Relaxed structures from a DFT study of C on Si's site next to interstitial H in SiO2 (P3221)

They can include metastable forms, forms that only their symmetry keeps from distorting, and reference structures, such as a clean host or a free molecule. Many lattices were held, and may come from another functional. Learned potentials proposed many of the starting structures, and made any amorphous part.

A supercell with the defect (1 C, 1 H, 96 O and 47 Si atoms, net moment 1 μB), relaxed in HSE06:
145
Lattice="-12.2981 4.2602 0 -2.4596 -12.7805 0 7.3788 4.2602 10.8321" pbc="T T T"
Si -8.508 -6.28 0.009
Si -3.596 -6.292 0.012
Si -10.967 -1.972 0.005
Si -6.085 -2.001 0.001
Si -8.572 2.284 0.006
O -7.017 -6.068 0.588
O -2.137 -6.005 0.628
O -11.713 -5.899 0.562
O -4.631 -1.734 0.639
O -12.014 2.508 0.647
O -4.694 -10.272 0.654
H -12.504 -5.362 0.668
O -9.516 -1.74 0.656
O -7.129 2.546 0.67
O -2.228 -11.116 0.864
O -2.177 -2.499 1.139
O -9.565 1.72 1.147
O -4.681 1.758 1.144
O -9.427 -6.8 1.231
O -4.578 -6.766 1.201
O -11.98 -2.465 1.163
O -7.074 -2.516 1.17
Si -3.611 -10.822 1.707
Si -10.908 -6.514 1.811
Si -6.056 -6.529 1.799
Si -1.14 -6.486 1.799
Si -8.528 -2.268 1.816
Si -3.626 -2.243 1.792
Si -11.006 2.005 1.803
Si -6.118 2.029 1.816
O -11.51 -7.886 2.411
O -1.629 -7.884 2.429
O -4.146 -3.62 2.44
O -1.632 0.598 2.424
O -6.572 -7.9 2.47
O -9.064 -3.644 2.459
O 0.753 -3.621 2.46
O -6.631 0.647 2.463
O -3.392 -9.726 2.861
O -6.028 -5.379 2.932
O -3.546 -1.116 2.943
O -10.878 -5.458 3.037
O -1.118 -5.375 2.962
O -8.462 -1.155 2.98
O 1.399 -1.136 2.959
O -6.014 3.144 2.977
Si -7.53 -8.501 3.623
Si -2.558 -8.548 3.568
Si -9.988 -4.262 3.631
Si -5.071 -4.266 3.593
Si -0.184 -4.239 3.616
Si -7.542 -0.004 3.622
Si -2.6 0.017 3.587
Si -9.95 4.263 3.589
O -3.552 -7.46 4.227
O -10.984 -3.136 4.217
O -3.527 1.182 4.202
O -8.452 -7.343 4.257
O -5.99 -3.136 4.277
O -1.128 -3.11 4.263
O -8.491 1.115 4.28
O 1.4 1.121 4.259
O -1.631 -9.149 4.74
O -4.123 -4.936 4.713
O -8.999 3.636 4.741
O 0.746 -4.881 4.765
O -9.047 -4.835 4.814
O -6.594 -0.627 4.769
O -1.718 -0.613 4.781
O -4.162 3.643 4.798
Si -3.621 -6.316 5.372
Si 1.267 -6.275 5.376
Si -8.53 -6.234 5.428
Si -6.084 -2.006 5.423
Si -1.214 -1.999 5.43
Si -8.549 2.248 5.427
Si -3.633 2.25 5.41
Si 1.32 2.251 5.407
O -2.162 -6.079 6.011
O -9.547 -1.81 5.955
O -7.075 -5.995 6.071
O -4.645 -1.742 6.087
O 0.238 -1.746 6.073
O -7.111 2.418 6.129
O -2.183 2.479 6.069
O 2.767 2.488 6.067
O -4.638 1.703 6.55
O -4.625 -6.766 6.552
O 0.3 -6.76 6.573
O -7.101 -2.505 6.575
O -2.217 -2.525 6.582
O 2.704 -2.474 6.561
O 0.293 1.787 6.561
O -7.071 6.02 6.581
Si -6.067 -6.507 7.222
Si -1.167 -6.528 7.198
Si -8.582 -2.265 7.157
Si 1.256 -2.243 7.217
Si -1.156 2.017 7.225
Si 3.769 1.987 7.225
Si -3.651 -2.227 7.262
Si -6.063 1.946 7.261
O -1.658 -7.901 7.876
O 3.206 -7.882 7.853
O 0.757 -3.629 7.862
O -1.622 0.643 7.917
O 3.251 0.604 7.869
O -4.128 4.888 7.858
O -4.227 -3.55 7.97
O -6.523 0.575 7.985
O 3.717 -5.326 8.238
O -1.131 -5.381 8.332
O -6.006 -5.399 8.391
O -3.522 -1.077 8.371
O 1.339 -1.124 8.375
O -5.964 3.098 8.386
O 3.827 3.105 8.386
O -1.106 3.164 8.36
Si 2.293 -8.522 9.02
Si -0.193 -4.258 9.003
Si -7.567 -0.096 9.014
Si 2.307 -0.015 9.024
Si -5.051 4.262 9.021
Si -0.16 4.283 9.027
Si -5.161 -4.221 9.098
Si -2.575 0.014 9.061
O 1.342 -7.403 9.676
O -6.19 -3.157 9.719
O 3.881 -3.211 9.75
O -1.125 -3.123 9.66
O 1.393 1.133 9.684
O -3.515 1.161 9.691
O -6.002 5.392 9.665
O -1.073 5.452 9.655
O -6.75 -1 10.122
O -4.223 -4.851 10.246
O 0.733 -4.899 10.158
O 3.242 -0.684 10.155
O -1.651 -0.628 10.219
O 0.746 3.631 10.192
O 5.705 3.638 10.166
O -4.105 3.666 10.187
C -7.007 -2.332 10.364
Si 1.244 -6.271 10.82
Si 6.216 2.257 10.819
